Relaxed point defects in HfLa2Sn2Pb6Te13 (P-1)

Each is one defect in a periodic cell, named by the atoms that it adds and removes. Nearby atoms may have rearranged, and its site needn't be the most stable one. Unless it was free, the lattice is the bulk crystal's, which may come from another functional.

One Pb vacancy (Hf3La6Pb17Sn6Te39), relaxed in r2SCAN+rVV10:
71
Lattice="-6.0882 5.4653 8.7628 -19.3317 15.0214 8.7309 -10.1688 -13.6595 8.7416" pbc="T T T"
Pb -3.032 -2.079 2.546
Te -3.927 0.803 3.852
Te -8.127 2.746 4.359
Pb -4.888 3.578 4.657
Pb -6.202 -3.902 5.318
Pb -9.227 5.634 5.338
Te -7.109 -1.069 6.403
Te -8.228 -8.782 7.122
Te -11.22 0.826 7.107
Te -14.293 10.392 7.083
La -8.15 1.789 7.431
Te -8.896 4.681 8.528
Te -10.423 -3.338 8.956
Te -13.499 6.233 8.954
Te -11.145 -11.075 9.667
Te -14.168 -1.498 9.706
Te -17.28 8.113 9.665
La -11.164 -0.44 10.036
La -14.258 9.133 10.017
Sn -15.238 1.551 10.845
Sn -18.294 11.281 10.758
Sn -12.147 -8.058 10.904
Te -12.197 2.447 11.072
Te -15.29 12.016 11.093
Pb -16.242 -6.168 11.285
Pb -19.261 3.409 11.287
Te -13.166 -5.194 11.488
Te -16.194 4.414 11.473
Te -19.28 13.998 11.458
Pb -12.968 5.35 12.186
Te -20.355 6.286 12.565
Te -17.299 -3.328 12.75
Pb -17.323 7.292 12.695
Pb -14.306 -2.294 12.76
Te -11.177 -1.359 13.13
Pb -18.366 -0.475 13.544
Pb -21.307 9.123 13.505
Te -18.307 10.16 13.536
Te -15.259 0.555 13.669
Pb -22.439 1.52 14.061
Te -16.31 -7.186 14.764
Te -19.392 2.451 14.763
Te -22.444 12.049 14.77
Pb -16.245 3.452 14.937
Pb -19.342 13.068 14.976
Te -20.304 -5.155 15.176
Te -23.399 4.401 15.156
Sn -20.373 5.274 15.41
Sn -23.308 14.918 15.395
Sn -17.204 -4.483 15.571
La -21.421 -2.272 16.16
La -24.491 7.275 16.19
Te -21.482 8.341 16.543
Te -18.402 -1.266 16.574
Te -24.449 17.869 16.55
Te -22.139 0.627 17.299
Te -25.204 10.184 17.272
Hf -19.311 1.349 17.497
Hf -29.5 1.373 17.498
Hf -22.403 10.939 17.509
Te -26.691 2.112 17.708
La -27.46 5.006 18.803
Te -21.334 -3.543 19.113
Te -24.386 6.016 19.12
Te -27.393 15.58 19.114
Te -28.475 7.902 19.839
Pb -26.382 1.23 20.935
Pb -29.421 10.745 20.908
Te -27.504 4.09 21.864
Te -31.487 5.967 22.417
Pb -32.466 8.724 23.618
